Relaxed crystal structures

KLi6MoO6 (R-3m), relaxed in r2SCAN:
{"group": "R-3m", "cell": {"a": 8.169, "c": 7.129}, "sites": [["K", "3a", 0, 0, 0], ["Li", "18g", 0.3432, 0, 0.5], ["Mo", "3b", 0, 0, 0.5], ["O", "18h", 0.1191, 0.8809, 0.6514]]}

Li3Mg2RuO6 (C2/m), relaxed in r2SCAN:
{"group": "C2/m", "cell": {"a": 5.127, "b": 8.881, "c": 5.103, "beta": 109.57}, "sites": [["Ru", "2a", 0, 0, 0], ["Mg", "4g", 0, 0.3331, 0], ["Li", "2d", 0, 0.5, 0.5], ["Li", "4h", 0, 0.1617, 0.5], ["O", "4i", 0.7583, 0, 0.228], ["O", "8j", 0.2351, 0.1586, 0.2309]]}

Li4MgIrO6 (C2), relaxed in r2SCAN:
{"group": "C2", "cell": {"a": 5.099, "b": 8.812, "c": 5.075, "beta": 109.81}, "sites": [["Ir", "2a", 0, 0, 0], ["Mg", "2a", 0, 0.3336, 0], ["Li", "2a", 0, 0.6671, 0], ["Li", "2b", 0, 0.5076, 0.5], ["Li", "2b", 0, 0.1624, 0.5], ["Li", "2b", 0, 0.8281, 0.5], ["O", "4c", 0.7652, -0.0028, 0.2297], ["O", "4c", 0.2286, 0.1588, 0.2353], ["O", "4c", 0.2391, 0.8466, 0.2342]]}

Li4CoRuO6 (C2), relaxed in r2SCAN:
{"group": "C2", "cell": {"a": 4.97, "b": 8.607, "c": 5.021, "beta": 109.28}, "sites": [["Ru", "2a", 0, 0, 0], ["Co", "2a", 0, 0.3335, 0], ["Li", "2a", 0, 0.6664, 0], ["Li", "2b", 0, 0.5037, 0.5], ["Li", "2b", 0, 0.1768, 0.5], ["Li", "2b", 0, 0.8255, 0.5], ["O", "4c", 0.7483, -0.0117, 0.2277], ["O", "4c", 0.2239, 0.1696, 0.231], ["O", "4c", 0.2568, 0.842, 0.2273]]}

Li4MgRhO6 (C2), relaxed in r2SCAN:
{"group": "C2", "cell": {"a": 5.074, "b": 8.78, "c": 5.052, "beta": 109.71}, "sites": [["Rh", "2a", 0, 0, 0], ["Mg", "2a", 0, 0.3334, 0], ["Li", "2a", 0, 0.6675, 0], ["Li", "2b", 0, 0.5085, 0.5], ["Li", "2b", 0, 0.1609, 0.5], ["Li", "2b", 0, 0.8293, 0.5], ["O", "4c", 0.7648, -0.0025, 0.2305], ["O", "4c", 0.2292, 0.1593, 0.2358], ["O", "4c", 0.2392, 0.8468, 0.235]]}

Li5PtO6 (C2/m), relaxed in r2SCAN:
{"group": "C2/m", "cell": {"a": 5.034, "b": 8.718, "c": 4.999, "beta": 109.94}, "sites": [["Pt", "2a", 0, 0, 0], ["Li", "4g", 0, 0.3327, 0], ["Li", "2d", 0, 0.5, 0.5], ["Li", "4h", 0, 0.1761, 0.5], ["O", "4i", 0.7669, 0, 0.2344], ["O", "8j", 0.2358, 0.1565, 0.2386]]}

Li3ScIrO6 (C2), relaxed in r2SCAN:
{"group": "C2", "cell": {"a": 5.228, "b": 9.042, "c": 5.123, "beta": 110.25}, "sites": [["Ir", "2a", 0, 0, 0], ["Sc", "2a", 0, 0.3336, 0], ["Li", "2b", 0, 0.5203, 0.5], ["Li", "2b", 0, 0.1444, 0.5], ["Li", "2b", 0, 0.8216, 0.5], ["O", "4c", 0.7807, -0.0122, 0.2355], ["O", "4c", 0.2105, 0.1585, 0.2457], ["O", "4c", 0.2492, 0.8606, 0.2407]]}

Li3Zn2OsO6 (C2/m), relaxed in r2SCAN:
{"group": "C2/m", "cell": {"a": 5.218, "b": 8.998, "c": 5.124, "beta": 110.24}, "sites": [["Os", "2a", 0, 0, 0], ["Zn", "4g", 0, 0.3331, 0], ["Li", "2d", 0, 0.5, 0.5], ["Li", "4h", 0, 0.1666, 0.5], ["O", "4i", 0.7639, 0, 0.2287], ["O", "8j", 0.2346, 0.1567, 0.2356]]}
